Relaxed structures: Fm-3m Cu(110) on Pnma PdGe(101)

7 cells of Cu(110) on 2 of PdGe(101), with [001] along [010]; the film is strained by −1.4% and −3.3% in the plane and +2.1% along its normal. The learned potential PET-MAD placed the film on the substrate, for up to three pairs of terminations. DFT then relaxed up to 6 Å on each side of the interface, with the rest of the substrate held and the rest of the film rigid, and the same atoms of each slab alone.

The interface (Cu70Ge24Pd24), relaxed in r2SCAN+rVV10:
118
Lattice="3.5183 0 0 0 17.0821 0 0 0 38.4" pbc="T T F"
Ge 0.874 4.496 7.051
Ge 0.874 13.037 7.051
Ge 0.882 0.857 7.573
Ge 0.882 9.398 7.573
Pd 2.642 2.71 7.844
Pd 2.642 11.251 7.844
Pd 0.876 6.882 7.979
Pd 0.876 15.423 7.979
Pd 2.635 0.208 9.442
Pd 2.635 8.749 9.442
Pd 0.878 4.379 9.527
Pd 0.878 12.92 9.527
Ge 2.636 6.243 9.598
Ge 2.636 14.784 9.598
Ge 2.637 2.654 10.283
Ge 2.637 11.195 10.283
Ge 0.877 0.507 11.22
Ge 0.877 9.048 11.22
Ge 0.88 5.48 11.886
Ge 0.88 14.021 11.886
Pd 0.88 2.99 12.09
Pd 2.639 7.289 12.058
Pd 0.88 11.531 12.09
Pd 2.639 15.83 12.058
Pd 2.639 4.773 13.634
Pd 0.879 0.491 13.738
Pd 0.88 9.034 13.687
Pd 2.639 13.362 13.65
Ge 2.639 2.29 13.926
Ge 2.639 10.856 13.871
Ge 2.639 7.283 14.531
Ge 2.639 15.86 14.613
Ge 0.88 5.144 15.365
Ge 0.88 13.739 15.419
Ge 0.88 10.114 16.14
Pd 2.639 11.926 16.183
Ge 0.88 1.554 16.303
Pd 2.639 3.383 16.262
Pd 0.88 7.653 16.273
Pd 0.88 16.167 16.463
Pd 0.88 5.261 17.768
Pd 0.88 13.585 17.832
Pd 2.639 9.423 17.872
Pd 2.639 0.995 18.114
Ge 2.639 6.995 18.215
Ge 2.64 15.478 18.447
Ge 2.64 11.803 18.659
Ge 2.64 3.562 18.762
Cu 0.88 9.662 19.838
Cu 0.88 16.93 19.822
Cu 0.88 2.23 19.919
Cu 0.88 7.137 19.919
Cu 0.88 14.558 20.142
Cu 0.88 4.67 20.206
Cu 0.88 12.15 20.172
Cu 2.64 8.408 21.12
Cu 2.64 1.062 21.174
Cu 2.64 10.833 21.235
Cu 2.64 5.973 21.299
Cu 2.64 15.762 21.267
Cu 2.64 3.473 21.361
Cu 2.64 13.311 21.394
Cu 0.88 7.194 22.505
Cu 0.88 9.619 22.466
Cu 0.881 16.957 22.503
Cu 0.881 2.285 22.555
Cu 0.881 4.75 22.633
Cu 0.881 12.057 22.624
Cu 0.881 14.524 22.612
Cu 2.64 1.081 23.797
Cu 2.64 8.411 23.769
Cu 2.64 10.826 23.823
Cu 2.64 15.742 23.836
Cu 2.64 3.519 23.87
Cu 2.64 5.979 23.85
Cu 2.64 13.288 23.887
Cu 0.881 2.301 25.114
Cu 0.881 4.751 25.137
Cu 0.881 7.196 25.091
Cu 0.881 9.618 25.087
Cu 0.881 12.059 25.129
Cu 0.881 14.515 25.131
Cu 0.881 16.954 25.1
Cu 2.64 1.087 26.395
Cu 2.64 3.527 26.395
Cu 2.64 5.967 26.395
Cu 2.64 8.407 26.395
Cu 2.64 10.848 26.395
Cu 2.64 13.288 26.395
Cu 2.64 15.728 26.395
Cu 0.881 2.307 27.656
Cu 0.881 4.747 27.656
Cu 0.881 7.187 27.656
Cu 0.881 9.628 27.656
Cu 0.881 12.068 27.656
Cu 0.881 14.508 27.656
Cu 0.881 16.949 27.656
Cu 2.639 1.088 28.918
Cu 2.639 3.529 28.918
Cu 2.639 5.969 28.918
Cu 2.639 8.409 28.918
Cu 2.639 10.849 28.918
Cu 2.639 13.29 28.918
Cu 2.639 15.73 28.918
Cu 0.879 2.305 30.224
Cu 0.879 4.745 30.224
Cu 0.879 7.186 30.224
Cu 0.879 9.626 30.224
Cu 0.879 12.066 30.224
Cu 0.879 14.507 30.224
Cu 0.879 16.947 30.224
Cu 2.637 1.084 31.403
Cu 2.637 3.524 31.403
Cu 2.637 5.965 31.403
Cu 2.637 8.405 31.403
Cu 2.637 10.845 31.403
Cu 2.637 13.285 31.403
Cu 2.637 15.726 31.403

The strained slab of Fm-3m Cu(110) alone (Cu70), relaxed in r2SCAN+rVV10:
70
Lattice="3.5183 0 0 0 17.0821 0 0 0 25.6" pbc="T T F"
Cu 0.88 2.31 7.105
Cu 0.881 4.751 7.106
Cu 0.881 7.191 7.106
Cu 0.881 9.631 7.106
Cu 0.881 12.072 7.106
Cu 0.881 14.512 7.106
Cu 0.881 16.952 7.106
Cu 2.64 1.09 8.285
Cu 2.64 3.531 8.286
Cu 2.64 5.971 8.287
Cu 2.64 8.411 8.286
Cu 2.64 10.852 8.286
Cu 2.641 13.292 8.286
Cu 2.64 15.732 8.286
Cu 0.881 2.311 9.608
Cu 0.881 4.751 9.609
Cu 0.881 7.192 9.609
Cu 0.881 9.632 9.609
Cu 0.881 12.072 9.609
Cu 0.881 14.512 9.609
Cu 0.881 16.953 9.609
Cu 2.64 1.091 10.875
Cu 2.64 3.531 10.874
Cu 2.64 5.971 10.875
Cu 2.64 8.412 10.875
Cu 2.64 10.852 10.875
Cu 2.641 13.292 10.875
Cu 2.641 15.732 10.875
Cu 0.881 2.311 12.159
Cu 0.881 4.751 12.16
Cu 0.881 7.191 12.16
Cu 0.881 9.631 12.16
Cu 0.881 12.072 12.16
Cu 0.881 14.512 12.16
Cu 0.881 16.953 12.16
Cu 2.641 1.09 13.437
Cu 2.641 3.531 13.437
Cu 2.641 5.971 13.437
Cu 2.641 8.411 13.437
Cu 2.641 10.851 13.437
Cu 2.641 13.292 13.437
Cu 2.641 15.732 13.437
Cu 0.881 2.311 14.698
Cu 0.881 4.751 14.698
Cu 0.881 7.191 14.698
Cu 0.881 9.631 14.698
Cu 0.881 12.072 14.698
Cu 0.881 14.512 14.698
Cu 0.881 16.952 14.698
Cu 2.64 1.092 15.96
Cu 2.64 3.532 15.96
Cu 2.64 5.973 15.96
Cu 2.64 8.413 15.96
Cu 2.64 10.853 15.96
Cu 2.64 13.293 15.96
Cu 2.64 15.734 15.96
Cu 0.88 2.309 17.266
Cu 0.88 4.749 17.266
Cu 0.88 7.19 17.266
Cu 0.88 9.63 17.266
Cu 0.88 12.07 17.266
Cu 0.88 14.51 17.266
Cu 0.88 16.951 17.266
Cu 2.638 1.088 18.445
Cu 2.638 3.528 18.445
Cu 2.638 5.968 18.445
Cu 2.638 8.409 18.445
Cu 2.638 10.849 18.445
Cu 2.638 13.289 18.445
Cu 2.638 15.729 18.445

The interface (Cu70Ge24Pd24), relaxed in r2SCAN+rVV10:
118
Lattice="3.5183 0 0 0 17.0821 0 0 0 38.4" pbc="T T F"
Ge 2.637 1.617 7.118
Ge 2.637 10.158 7.118
Pd 2.639 4.086 7.238
Pd 2.639 12.627 7.238
Pd 0.873 8.366 7.257
Pd 0.873 16.907 7.257
Ge 2.637 6.556 7.746
Ge 2.637 15.097 7.746
Ge 0.879 4.451 8.85
Ge 0.879 12.992 8.85
Ge 0.884 0.856 9.465
Ge 0.884 9.397 9.465
Pd 2.644 2.615 9.716
Pd 0.877 6.872 9.738
Pd 2.644 11.157 9.716
Pd 0.877 15.414 9.738
Pd 2.638 0.154 11.307
Pd 0.88 4.383 11.348
Pd 2.638 8.695 11.307
Pd 0.88 12.925 11.348
Ge 2.637 6.21 11.489
Ge 2.637 14.751 11.489
Ge 2.639 2.639 12.163
Ge 2.639 11.18 12.163
Ge 0.88 0.497 13.09
Ge 0.88 9.038 13.09
Ge 0.881 5.482 13.733
Ge 0.881 14.018 13.767
Pd 0.88 2.988 13.943
Pd 2.64 7.303 13.913
Pd 0.88 11.523 13.93
Pd 2.64 15.843 13.931
Pd 2.64 13.422 15.437
Pd 2.64 4.863 15.462
Pd 0.881 0.476 15.582
Pd 0.882 9.05 15.572
Ge 2.64 2.292 15.677
Ge 2.64 10.891 15.671
Ge 2.643 7.3 16.423
Ge 2.643 15.744 16.494
Ge 0.883 5.202 17.562
Pd 2.642 3.464 17.835
Pd 2.645 11.979 17.834
Ge 0.886 10.124 18.142
Ge 0.884 1.656 18.151
Pd 0.885 7.619 18.158
Pd 0.885 16.279 18.199
Ge 0.887 13.753 18.4
Cu 2.647 5.552 19.639
Cu 2.645 0.685 19.765
Cu 2.646 10.415 19.919
Cu 2.646 15.28 19.864
Cu 2.645 8.006 19.954
Cu 2.647 12.883 20.131
Cu 2.648 3.088 20.188
Cu 0.887 6.748 21.069
Cu 0.887 16.529 21.077
Cu 0.888 1.845 21.245
Cu 0.888 4.36 21.166
Cu 0.887 9.191 21.179
Cu 0.887 14.112 21.24
Cu 0.887 11.625 21.252
Cu 2.647 0.639 22.437
Cu 2.647 5.537 22.389
Cu 2.647 7.956 22.458
Cu 2.647 10.397 22.475
Cu 2.647 12.859 22.549
Cu 2.647 15.312 22.453
Cu 2.647 3.091 22.555
Cu 0.888 4.317 23.747
Cu 0.888 6.739 23.704
Cu 0.888 9.173 23.747
Cu 0.888 16.512 23.714
Cu 0.888 1.858 23.777
Cu 0.888 11.62 23.779
Cu 0.888 14.082 23.775
Cu 2.647 0.64 25.023
Cu 2.647 5.527 25.006
Cu 2.647 7.955 25.022
Cu 2.647 10.394 25.029
Cu 2.647 15.29 25.027
Cu 2.647 3.086 25.052
Cu 2.647 12.845 25.052
Cu 0.888 1.861 26.311
Cu 0.888 4.301 26.311
Cu 0.888 6.742 26.311
Cu 0.888 9.182 26.311
Cu 0.888 11.622 26.311
Cu 0.888 14.063 26.311
Cu 0.888 16.503 26.311
Cu 2.647 0.641 27.573
Cu 2.647 3.081 27.573
Cu 2.647 5.522 27.573
Cu 2.647 7.962 27.573
Cu 2.647 10.402 27.573
Cu 2.647 12.843 27.573
Cu 2.647 15.283 27.573
Cu 0.888 1.863 28.835
Cu 0.888 4.303 28.835
Cu 0.888 6.743 28.835
Cu 0.888 9.184 28.835
Cu 0.888 11.624 28.835
Cu 0.888 14.064 28.835
Cu 0.888 16.505 28.835
Cu 2.646 0.639 30.141
Cu 2.646 3.08 30.141
Cu 2.646 5.52 30.141
Cu 2.646 7.96 30.141
Cu 2.646 10.401 30.141
Cu 2.646 12.841 30.141
Cu 2.646 15.281 30.141
Cu 0.886 1.858 31.32
Cu 0.886 4.299 31.32
Cu 0.886 6.739 31.32
Cu 0.886 9.179 31.32
Cu 0.886 11.62 31.32
Cu 0.886 14.06 31.32
Cu 0.886 16.5 31.32
